Relaxed structures from a DFT study of Co(CO)3(NO) adsorbed on Co/Si-terminated CoSi(100) precovered with 20.5 Co per nm²

They can include metastable forms and reference structures, such as a clean host or a free molecule. Learned potentials proposed many of the starting structures, and made any amorphous part.

A slab (C3Co73NO4Si48, net moment 37.2 μB), relaxed in rev-vdW-DF2 with the first 48 atoms held:
129
Lattice="12.4992 0 0 -3.1248 9.3744 0 0 0 27.5" pbc="T T F"
Co 0 2.219 6
Co 6.25 2.219 6
Co 3.125 5.344 6
Co 9.374 5.344 6
Co 0 8.469 6
Co 6.25 8.469 6
Si 0.983 0 6.055
Si 7.232 0 6.055
Si 4.107 3.125 6.055
Si 10.357 3.125 6.055
Si 0.983 6.25 6.055
Si 7.232 6.25 6.055
Si 4.687 0.58 6.874
Si 10.937 0.58 6.874
Co 2.468 1.562 6.929
Co 8.718 1.562 6.929
Si 1.562 3.704 6.874
Si 7.812 3.704 6.874
Co -0.657 4.687 6.929
Co 5.593 4.687 6.929
Si -1.562 6.829 6.874
Si 4.687 6.829 6.874
Co 2.468 7.812 6.929
Co 8.718 7.812 6.929
Co 4.687 2.468 8.21
Co 10.937 2.468 8.21
Co 1.562 5.593 8.21
Co 7.812 5.593 8.21
Co -1.562 8.718 8.21
Co 4.687 8.718 8.21
Si 0.58 1.562 8.264
Si 6.829 1.562 8.264
Si 3.704 4.687 8.264
Si 9.954 4.687 8.264
Si 0.58 7.812 8.264
Si 6.829 7.812 8.264
Co 5.344 0 9.138
Co 11.594 0 9.138
Si 3.125 0.983 9.084
Si 9.374 0.983 9.084
Co 2.219 3.125 9.138
Co 8.469 3.125 9.138
Si 0 4.107 9.084
Si 6.25 4.107 9.084
Co -0.906 6.25 9.138
Co 5.344 6.25 9.138
Si 3.125 7.232 9.084
Si 9.374 7.232 9.084
Co 0.002 2.212 10.419
Co 6.26 2.219 10.423
Co 3.123 5.339 10.422
Co 9.376 5.34 10.427
Co 0.005 8.464 10.42
Co 6.253 8.461 10.424
Si 7.244 0.001 10.475
Si 4.117 3.128 10.468
Si 10.363 3.126 10.473
Si 0.985 6.248 10.475
Si 7.238 6.246 10.484
Si -2.135 9.364 10.465
Si 4.682 0.573 11.294
Si 10.919 0.563 11.307
Co 2.487 1.558 11.333
Co 8.736 1.561 11.345
Si 1.542 3.699 11.296
Si 7.806 3.703 11.308
Co 5.606 4.681 11.35
Si -1.576 6.814 11.303
Si 4.673 6.827 11.294
Co 2.476 7.81 11.342
Co -0.65 4.679 11.35
Co 8.727 7.801 11.352
Si 0.606 1.495 12.65
Co 4.713 2.468 12.6
Co 10.976 2.467 12.599
Co 1.562 5.586 12.612
Co 7.828 5.594 12.629
Co -1.537 8.709 12.595
Co 4.719 8.721 12.609
Si 6.872 1.523 12.696
Si 3.717 4.636 12.688
Si 9.981 4.64 12.739
Si 0.602 7.76 12.699
Si 6.857 7.757 12.729
Co 5.301 0.022 13.508
Si 3.155 1.041 13.544
Co 2.16 3.132 13.495
Co 8.421 3.155 13.518
Co -0.972 6.239 13.511
Co 5.259 6.245 13.489
Co 8.427 9.365 13.511
Si 9.419 1.086 13.611
Si 0.005 4.147 13.622
Si 6.275 4.16 13.592
Si 3.147 7.285 13.553
Si 9.405 7.272 13.575
Co 0.12 2.141 14.734
Co 6.274 2.182 14.773
Co 3.155 5.349 14.779
Co 0.09 8.523 14.783
Co 6.325 8.554 14.793
Co 9.485 5.419 14.892
Co 10.434 3.004 14.977
Co 4.042 3.054 14.985
Co 0.923 6.211 14.986
Co 7.049 6.319 15.04
Co -2.178 9.284 14.981
Co 4.096 9.361 14.996
Co 2.359 1.6 15.623
Co 7.645 3.962 15.621
Co 5.359 4.778 15.623
Co 2.349 7.895 15.61
Co 11.003 0.699 15.741
Co 4.69 0.781 15.736
Co 8.569 1.762 15.695
Co 1.544 3.888 15.682
Co 4.634 7.083 15.663
Co 8.701 7.818 15.699
Co -0.748 4.822 15.775
Co -1.421 7.086 15.762
N 8.555 5.265 16.49
C 10.051 2.129 16.908
O 8.015 6.438 16.908
Co 9.759 3.99 17.117
O 10.677 1.285 17.585
C -0.855 4.396 17.568
O -0.202 4.335 18.546
C 9.339 3.971 18.836
O 9.079 3.926 19.953

A slab (C3Co73NO4Si48, net moment 37.3 μB), relaxed in rev-vdW-DF2 with the first 48 atoms held:
129
Lattice="12.4992 0 0 -3.1248 9.3744 0 0 0 27.5" pbc="T T F"
Co 0 2.219 6
Co 6.25 2.219 6
Co 3.125 5.344 6
Co 9.374 5.344 6
Co 0 8.469 6
Co 6.25 8.469 6
Si 0.983 0 6.055
Si 7.232 0 6.055
Si 4.107 3.125 6.055
Si 10.357 3.125 6.055
Si 0.983 6.25 6.055
Si 7.232 6.25 6.055
Si 4.687 0.58 6.874
Si 10.937 0.58 6.874
Co 2.468 1.562 6.929
Co 8.718 1.562 6.929
Si 1.562 3.704 6.874
Si 7.812 3.704 6.874
Co -0.657 4.687 6.929
Co 5.593 4.687 6.929
Si -1.562 6.829 6.874
Si 4.687 6.829 6.874
Co 2.468 7.812 6.929
Co 8.718 7.812 6.929
Co 4.687 2.468 8.21
Co 10.937 2.468 8.21
Co 1.562 5.593 8.21
Co 7.812 5.593 8.21
Co -1.562 8.718 8.21
Co 4.687 8.718 8.21
Si 0.58 1.562 8.264
Si 6.829 1.562 8.264
Si 3.704 4.687 8.264
Si 9.954 4.687 8.264
Si 0.58 7.812 8.264
Si 6.829 7.812 8.264
Co 5.344 0 9.138
Co 11.594 0 9.138
Si 3.125 0.983 9.084
Si 9.374 0.983 9.084
Co 2.219 3.125 9.138
Co 8.469 3.125 9.138
Si 0 4.107 9.084
Si 6.25 4.107 9.084
Co -0.906 6.25 9.138
Co 5.344 6.25 9.138
Si 3.125 7.232 9.084
Si 9.374 7.232 9.084
Co 0.005 2.215 10.423
Co 6.253 2.216 10.422
Co 3.138 5.345 10.426
Co 9.377 5.336 10.418
Co -0.007 8.463 10.419
Co 6.259 8.466 10.423
Si 0.982 0 10.478
Si 7.241 -0.001 10.471
Si 4.118 3.132 10.478
Si 10.366 3.111 10.469
Si 0.993 6.25 10.467
Si 7.239 6.25 10.474
Si 4.665 0.584 11.28
Si 10.924 0.563 11.31
Co 2.471 1.563 11.341
Si 1.561 3.7 11.297
Si 7.795 3.688 11.309
Co -0.636 4.681 11.334
Si -1.582 6.823 11.297
Si 4.687 6.821 11.31
Co 2.479 7.805 11.34
Co 8.729 1.55 11.353
Co 5.609 4.689 11.359
Co 8.726 7.803 11.353
Co 4.72 2.479 12.609
Co 10.962 2.453 12.606
Si 9.982 4.614 12.647
Co 1.594 5.598 12.601
Co 7.853 5.588 12.596
Co -1.567 8.711 12.616
Co 4.725 8.716 12.591
Si 0.6 1.51 12.711
Si 6.852 1.523 12.716
Si 3.753 4.658 12.726
Si 0.586 7.761 12.68
Si 6.865 7.761 12.745
Co 5.233 0.001 13.448
Si 3.143 1.037 13.545
Co 2.182 3.149 13.512
Co 8.434 3.111 13.508
Si 0.039 4.166 13.538
Co -0.956 6.254 13.496
Co 8.398 9.354 13.521
Si 9.401 1.024 13.603
Si 6.29 4.21 13.635
Co 5.299 6.302 13.555
Si 3.156 7.292 13.562
Si 9.387 7.262 13.624
Co 9.518 5.243 14.737
Co 7.102 0.049 14.846
Co 0.099 2.289 14.795
Co 6.355 2.29 14.815
Co 3.17 5.367 14.802
Co 0.026 8.473 14.777
Co 6.351 8.54 14.918
Co 10.3 3 15.017
Co 4.121 3.158 14.994
Co 7.348 6.112 14.961
Co 0.922 6.192 15
Co -2.2 9.345 14.993
Co 4.658 0.851 15.622
Co 2.374 1.657 15.601
Co -0.749 4.704 15.614
Co 2.261 7.951 15.579
Co 7.885 3.811 15.747
Co 1.598 3.918 15.733
Co 5.458 4.938 15.724
Co -1.573 7.005 15.681
Co 4.518 7.173 15.699
Co 11.092 0.833 15.758
Co 8.672 1.5 15.779
Co 8.64 7.927 15.772
N 5.537 8.425 16.591
C 6.934 5.157 16.959
Co 6.666 7.027 17.109
O 8.405 0.21 17.169
C 8.559 7.437 17.546
O 7.548 4.31 17.632
O 9.222 7.336 18.514
C 6.269 7.018 18.835
O 6.028 6.982 19.957

A slab (C3Co73NO4Si48, net moment 37 μB), relaxed in rev-vdW-DF2 with the first 48 atoms held:
129
Lattice="12.4992 0 0 -3.1248 9.3744 0 0 0 27.5" pbc="T T F"
Co 0 2.219 6
Co 6.25 2.219 6
Co 3.125 5.344 6
Co 9.374 5.344 6
Co 0 8.469 6
Co 6.25 8.469 6
Si 0.983 0 6.055
Si 7.232 0 6.055
Si 4.107 3.125 6.055
Si 10.357 3.125 6.055
Si 0.983 6.25 6.055
Si 7.232 6.25 6.055
Si 4.687 0.58 6.874
Si 10.937 0.58 6.874
Co 2.468 1.562 6.929
Co 8.718 1.562 6.929
Si 1.562 3.704 6.874
Si 7.812 3.704 6.874
Co -0.657 4.687 6.929
Co 5.593 4.687 6.929
Si -1.562 6.829 6.874
Si 4.687 6.829 6.874
Co 2.468 7.812 6.929
Co 8.718 7.812 6.929
Co 4.687 2.468 8.21
Co 10.937 2.468 8.21
Co 1.562 5.593 8.21
Co 7.812 5.593 8.21
Co -1.562 8.718 8.21
Co 4.687 8.718 8.21
Si 0.58 1.562 8.264
Si 6.829 1.562 8.264
Si 3.704 4.687 8.264
Si 9.954 4.687 8.264
Si 0.58 7.812 8.264
Si 6.829 7.812 8.264
Co 5.344 0 9.138
Co 11.594 0 9.138
Si 3.125 0.983 9.084
Si 9.374 0.983 9.084
Co 2.219 3.125 9.138
Co 8.469 3.125 9.138
Si 0 4.107 9.084
Si 6.25 4.107 9.084
Co -0.906 6.25 9.138
Co 5.344 6.25 9.138
Si 3.125 7.232 9.084
Si 9.374 7.232 9.084
Co -0.004 2.212 10.431
Co 6.26 2.216 10.423
Co 3.128 5.337 10.418
Co 9.377 5.337 10.425
Co 0.001 8.463 10.42
Co 6.257 8.47 10.426
Si 7.245 0.004 10.473
Si 4.116 3.125 10.468
Si 10.363 3.119 10.493
Si 0.988 6.241 10.464
Si 7.24 6.251 10.474
Si -2.138 9.372 10.467
Si 4.678 0.574 11.29
Si 10.919 0.578 11.316
Co 2.481 1.558 11.336
Si 1.546 3.691 11.301
Si 7.806 3.697 11.305
Co 5.605 4.682 11.343
Si -1.582 6.819 11.295
Si 4.676 6.821 11.289
Co 2.48 7.803 11.337
Co 8.724 7.814 11.348
Co 8.739 1.561 11.367
Co -0.648 4.676 11.357
Co 4.71 2.465 12.595
Co 1.582 5.582 12.595
Co 7.828 5.589 12.608
Co -1.539 8.721 12.602
Co 4.713 8.706 12.6
Si 0.608 1.501 12.682
Si 6.864 1.513 12.695
Co 10.948 2.46 12.664
Si 3.722 4.633 12.694
Si 9.982 4.627 12.721
Si 0.602 7.753 12.664
Si 6.853 7.772 12.715
Co 5.299 0.005 13.488
Co 11.534 0.014 13.528
Co 2.171 3.138 13.516
Co 8.417 3.138 13.529
Co 5.263 6.246 13.493
Co -0.975 6.258 13.487
Si 3.151 1.034 13.555
Si 6.268 4.15 13.571
Si 0.034 4.182 13.619
Si 3.145 7.266 13.553
Si 9.409 7.295 13.561
Si 9.401 1.049 13.667
Co 0.097 2.229 14.735
Co 0.093 8.461 14.729
Co 6.291 2.213 14.775
Co 3.152 5.34 14.799
Co 9.424 5.379 14.793
Co 6.345 8.464 14.82
Co 0.945 6.234 14.921
Co 4.054 3.088 14.983
Co 7.148 6.178 14.964
Co -2.179 9.22 15.014
Co 4.088 9.298 14.958
Co 10.257 3.128 15.149
Co 2.426 1.651 15.618
Co 5.42 4.775 15.64
Co 8.556 7.79 15.629
Co 2.365 7.881 15.618
Co 4.713 0.761 15.676
Co 8.449 1.644 15.718
Co 7.725 3.979 15.68
Co -0.785 4.834 15.708
Co -1.554 7.023 15.683
Co 4.683 7.041 15.689
Co 11.031 0.765 15.82
Co 1.517 3.929 15.83
C 0.298 1.238 16.446
O 1.313 0.6 16.936
C 10.091 2.175 16.873
Co -0.609 2.744 17.11
N 0.288 4.445 17.166
O 9.111 2.03 17.628
O 0.589 5.152 18.122
C -0.489 2.419 18.848
O -0.427 2.186 19.971

A slab (C3Co73NO4Si48, net moment 37.5 μB), relaxed in rev-vdW-DF2 with the first 48 atoms held:
129
Lattice="12.4992 0 0 -3.1248 9.3744 0 0 0 27.5" pbc="T T F"
Co 0 2.219 6
Co 6.25 2.219 6
Co 3.125 5.344 6
Co 9.374 5.344 6
Co 0 8.469 6
Co 6.25 8.469 6
Si 0.983 0 6.055
Si 7.232 0 6.055
Si 4.107 3.125 6.055
Si 10.357 3.125 6.055
Si 0.983 6.25 6.055
Si 7.232 6.25 6.055
Si 4.687 0.58 6.874
Si 10.937 0.58 6.874
Co 2.468 1.562 6.929
Co 8.718 1.562 6.929
Si 1.562 3.704 6.874
Si 7.812 3.704 6.874
Co -0.657 4.687 6.929
Co 5.593 4.687 6.929
Si -1.562 6.829 6.874
Si 4.687 6.829 6.874
Co 2.468 7.812 6.929
Co 8.718 7.812 6.929
Co 4.687 2.468 8.21
Co 10.937 2.468 8.21
Co 1.562 5.593 8.21
Co 7.812 5.593 8.21
Co -1.562 8.718 8.21
Co 4.687 8.718 8.21
Si 0.58 1.562 8.264
Si 6.829 1.562 8.264
Si 3.704 4.687 8.264
Si 9.954 4.687 8.264
Si 0.58 7.812 8.264
Si 6.829 7.812 8.264
Co 5.344 0 9.138
Co 11.594 0 9.138
Si 3.125 0.983 9.084
Si 9.374 0.983 9.084
Co 2.219 3.125 9.138
Co 8.469 3.125 9.138
Si 0 4.107 9.084
Si 6.25 4.107 9.084
Co -0.906 6.25 9.138
Co 5.344 6.25 9.138
Si 3.125 7.232 9.084
Si 9.374 7.232 9.084
Co 0.002 2.214 10.422
Co 6.257 2.215 10.421
Co 3.124 5.337 10.419
Co 9.377 5.346 10.43
Co 0.002 8.46 10.418
Co 6.26 8.466 10.428
Si 4.118 3.123 10.468
Si 10.364 3.131 10.473
Si 0.986 6.245 10.471
Si 7.239 6.256 10.489
Si -2.137 9.369 10.464
Si 4.121 9.372 10.473
Si 4.68 0.568 11.288
Si 10.924 0.57 11.312
Co 2.484 1.554 11.335
Co 8.736 1.561 11.342
Si 1.546 3.696 11.296
Si 7.801 3.705 11.3
Co -0.652 4.683 11.348
Co 5.611 4.676 11.342
Si -1.579 6.817 11.308
Si 4.678 6.825 11.29
Co 2.479 7.805 11.337
Co 8.716 7.817 11.37
Co 4.713 2.455 12.598
Co 10.971 2.474 12.602
Co 1.57 5.582 12.607
Co 7.831 5.595 12.629
Co -1.531 8.721 12.589
Co 4.724 8.716 12.608
Si 0.611 1.515 12.672
Si 6.863 1.513 12.693
Si 3.723 4.625 12.677
Si 9.981 4.642 12.748
Si 0.6 7.754 12.688
Si 6.862 7.769 12.786
Si 3.163 1.005 13.546
Co 2.183 3.12 13.498
Co 8.395 3.143 13.5
Co -0.959 6.244 13.52
Co 5.252 6.226 13.466
Si 3.151 7.27 13.541
Co 2.166 9.373 13.492
Co 11.56 0.052 13.563
Si 9.429 1.094 13.576
Si 0.017 4.151 13.595
Si 6.285 4.157 13.598
Si 9.417 7.332 13.573
Co 0.114 2.19 14.747
Co 6.322 2.192 14.79
Co 3.2 5.342 14.782
Co 9.429 5.502 14.836
Co 0.087 8.448 14.798
Co 6.343 8.639 14.845
Co 4.089 3.033 14.974
Co 10.315 3.123 14.986
Co 0.96 6.172 14.964
Co 7.042 6.321 14.985
Co -2.126 9.227 14.998
Co 4.057 9.323 14.981
Co 2.379 1.586 15.608
Co 8.562 1.652 15.627
Co 5.404 4.752 15.633
Co 4.674 7.078 15.64
Co 2.359 7.856 15.614
Co 4.697 0.757 15.706
Co 1.703 3.835 15.728
Co 7.761 3.927 15.675
Co 8.604 7.947 15.674
Co -0.505 4.566 15.825
Co -1.41 6.919 15.837
Co 11.037 0.806 15.861
N 8.487 5.394 16.475
C 11.011 3.081 16.738
O 7.825 6.535 16.833
Co 10.044 4.697 17.12
O 11.242 2.033 17.386
C -0.914 5.901 17.382
O -0.259 6.203 18.327
C 9.738 4.446 18.84
O 9.548 4.276 19.961

A slab (C3Co73NO4Si48, net moment 37.1 μB), relaxed in rev-vdW-DF2 with the first 48 atoms held:
129
Lattice="12.4992 0 0 -3.1248 9.3744 0 0 0 27.5" pbc="T T F"
Co 0 2.219 6
Co 6.25 2.219 6
Co 3.125 5.344 6
Co 9.374 5.344 6
Co 0 8.469 6
Co 6.25 8.469 6
Si 0.983 0 6.055
Si 7.232 0 6.055
Si 4.107 3.125 6.055
Si 10.357 3.125 6.055
Si 0.983 6.25 6.055
Si 7.232 6.25 6.055
Si 4.687 0.58 6.874
Si 10.937 0.58 6.874
Co 2.468 1.562 6.929
Co 8.718 1.562 6.929
Si 1.562 3.704 6.874
Si 7.812 3.704 6.874
Co -0.657 4.687 6.929
Co 5.593 4.687 6.929
Si -1.562 6.829 6.874
Si 4.687 6.829 6.874
Co 2.468 7.812 6.929
Co 8.718 7.812 6.929
Co 4.687 2.468 8.21
Co 10.937 2.468 8.21
Co 1.562 5.593 8.21
Co 7.812 5.593 8.21
Co -1.562 8.718 8.21
Co 4.687 8.718 8.21
Si 0.58 1.562 8.264
Si 6.829 1.562 8.264
Si 3.704 4.687 8.264
Si 9.954 4.687 8.264
Si 0.58 7.812 8.264
Si 6.829 7.812 8.264
Co 5.344 0 9.138
Co 11.594 0 9.138
Si 3.125 0.983 9.084
Si 9.374 0.983 9.084
Co 2.219 3.125 9.138
Co 8.469 3.125 9.138
Si 0 4.107 9.084
Si 6.25 4.107 9.084
Co -0.906 6.25 9.138
Co 5.344 6.25 9.138
Si 3.125 7.232 9.084
Si 9.374 7.232 9.084
Co 0.001 2.213 10.424
Co 6.254 2.216 10.423
Co 3.134 5.339 10.414
Co 9.382 5.346 10.425
Co 0.012 8.467 10.421
Co 6.243 8.464 10.421
Si 0.992 0 10.469
Si 4.117 3.116 10.468
Si 10.366 3.132 10.48
Si 0.992 6.251 10.465
Si 7.24 6.253 10.473
Si 4.107 9.372 10.479
Si 4.677 0.566 11.308
Si 10.915 0.585 11.285
Co 8.721 1.564 11.339
Si 1.543 3.68 11.304
Si 7.808 3.704 11.297
Co 5.614 4.682 11.336
Si -1.57 6.819 11.306
Si 4.667 6.824 11.303
Co 8.726 7.809 11.347
Co 2.482 1.554 11.354
Co -0.647 4.686 11.358
Co 2.479 7.803 11.354
Co 4.712 2.461 12.605
Co 10.966 2.481 12.616
Co 1.61 5.571 12.562
Co 7.841 5.598 12.609
Co -1.52 8.713 12.581
Co 4.677 8.709 12.623
Si 0.605 1.507 12.716
Si 6.849 1.511 12.704
Si 3.735 4.621 12.655
Si 9.996 4.659 12.73
Si 0.62 7.75 12.73
Si 6.836 7.764 12.693
Co 11.469 0.013 13.464
Si 9.38 1.034 13.539
Co 2.179 3.121 13.518
Co 8.427 3.145 13.508
Si 6.288 4.157 13.544
Co -0.969 6.303 13.531
Co 5.294 6.253 13.502
Co 2.161 9.357 13.513
Si 3.154 1.033 13.595
Si 0.047 4.216 13.636
Si 9.406 7.307 13.582
Si 3.138 7.282 13.666
Co 3.25 5.263 14.748
Co 0.884 0.011 14.848
Co 0.094 2.27 14.791
Co 6.339 2.258 14.796
Co 9.443 5.382 14.817
Co 0.081 8.514 14.848
Co 6.259 8.481 14.792
Co 1.08 6.214 14.853
Co 4.062 3.02 15.006
Co 10.351 3.155 15.01
Co 7.181 6.204 15.003
Co 3.99 9.288 15.057
Co 10.886 0.858 15.635
Co 8.598 1.627 15.587
Co 5.504 4.713 15.61
Co 8.506 7.958 15.604
Co 4.799 0.796 15.73
Co 2.404 1.571 15.74
Co 7.851 3.915 15.711
Co -0.756 4.916 15.708
Co 4.664 7.003 15.691
Co 1.619 3.866 15.752
Co -1.68 7.16 15.761
Co 2.324 7.876 15.958
C -1.202 8.873 16.386
C 0.575 4.972 17.088
Co 0.362 6.815 17.098
O 2.126 0.297 17.323
O 1.233 4.17 17.746
N 1.924 7.544 17.667
C -0.606 6.894 18.584
O 2.469 7.79 18.703
O -1.231 6.903 19.548

A slab (Co72Si48, net moment 41.3 μB), relaxed in rev-vdW-DF2 with the first 48 atoms held:
120
Lattice="12.4992 0 0 -3.1248 9.3744 0 0 0 27.5" pbc="T T F"
Co 0 2.219 6
Co 6.25 2.219 6
Co 3.125 5.344 6
Co 9.374 5.344 6
Co 0 8.469 6
Co 6.25 8.469 6
Si 0.983 0 6.055
Si 7.232 0 6.055
Si 4.107 3.125 6.055
Si 10.357 3.125 6.055
Si 0.983 6.25 6.055
Si 7.232 6.25 6.055
Si 4.687 0.58 6.874
Si 10.937 0.58 6.874
Co 2.468 1.562 6.929
Co 8.718 1.562 6.929
Si 1.562 3.704 6.874
Si 7.812 3.704 6.874
Co -0.657 4.687 6.929
Co 5.593 4.687 6.929
Si -1.562 6.829 6.874
Si 4.687 6.829 6.874
Co 2.468 7.812 6.929
Co 8.718 7.812 6.929
Co 4.687 2.468 8.21
Co 10.937 2.468 8.21
Co 1.562 5.593 8.21
Co 7.812 5.593 8.21
Co -1.562 8.718 8.21
Co 4.687 8.718 8.21
Si 0.58 1.562 8.264
Si 6.829 1.562 8.264
Si 3.704 4.687 8.264
Si 9.954 4.687 8.264
Si 0.58 7.812 8.264
Si 6.829 7.812 8.264
Co 5.344 0 9.138
Co 11.594 0 9.138
Si 3.125 0.983 9.084
Si 9.374 0.983 9.084
Co 2.219 3.125 9.138
Co 8.469 3.125 9.138
Si 0 4.107 9.084
Si 6.25 4.107 9.084
Co -0.906 6.25 9.138
Co 5.344 6.25 9.138
Si 3.125 7.232 9.084
Si 9.374 7.232 9.084
Co 0.004 2.215 10.424
Co 6.253 2.215 10.424
Co 3.129 5.34 10.424
Co 9.378 5.34 10.424
Co 0.004 8.465 10.424
Co 6.253 8.465 10.424
Si 0.99 0 10.473
Si 7.239 0 10.473
Si 4.114 3.124 10.473
Si 10.364 3.124 10.474
Si 0.989 6.249 10.473
Si 7.239 6.249 10.474
Si 4.677 0.573 11.296
Si 10.927 0.573 11.296
Co 2.479 1.558 11.345
Co 8.729 1.558 11.345
Si 1.553 3.699 11.296
Si 7.802 3.699 11.296
Co -0.646 4.683 11.345
Co 5.604 4.683 11.346
Si -1.573 6.824 11.296
Si 4.677 6.823 11.296
Co 2.479 7.807 11.345
Co 8.729 7.808 11.346
Co 4.71 2.465 12.607
Co 10.96 2.465 12.607
Co 1.585 5.59 12.607
Co 7.835 5.59 12.608
Co -1.54 8.715 12.608
Co 4.71 8.714 12.608
Si 0.606 1.515 12.705
Si 6.855 1.515 12.705
Si 3.731 4.64 12.706
Si 9.98 4.64 12.707
Si 0.606 7.765 12.705
Si 6.855 7.765 12.706
Co 5.292 0.006 13.505
Co 11.542 0.007 13.506
Co 2.167 3.131 13.504
Co 8.416 3.131 13.503
Co -0.959 6.256 13.503
Co 5.291 6.257 13.504
Si 3.155 1.025 13.565
Si 9.405 1.025 13.563
Si 0.031 4.149 13.564
Si 6.279 4.149 13.564
Si 3.155 7.273 13.564
Si 9.404 7.274 13.565
Co 0.08 2.23 14.812
Co 6.328 2.229 14.812
Co 3.202 5.357 14.813
Co 9.456 5.356 14.817
Co 0.079 8.479 14.811
Co 6.327 8.482 14.814
Co 4.065 3.056 14.993
Co 10.311 3.057 14.992
Co 0.935 6.185 14.993
Co 7.187 6.181 14.992
Co -2.185 9.304 14.996
Co 4.061 9.308 14.995
Co 2.354 1.617 15.634
Co 8.608 1.614 15.634
Co -0.764 4.735 15.634
Co 5.478 4.743 15.634
Co 2.359 7.862 15.634
Co 8.604 7.865 15.634
Co 4.698 0.779 15.706
Co 10.951 0.78 15.708
Co 1.578 3.905 15.71
Co 7.822 3.906 15.705
Co -1.551 7.028 15.708
Co 4.701 7.031 15.71
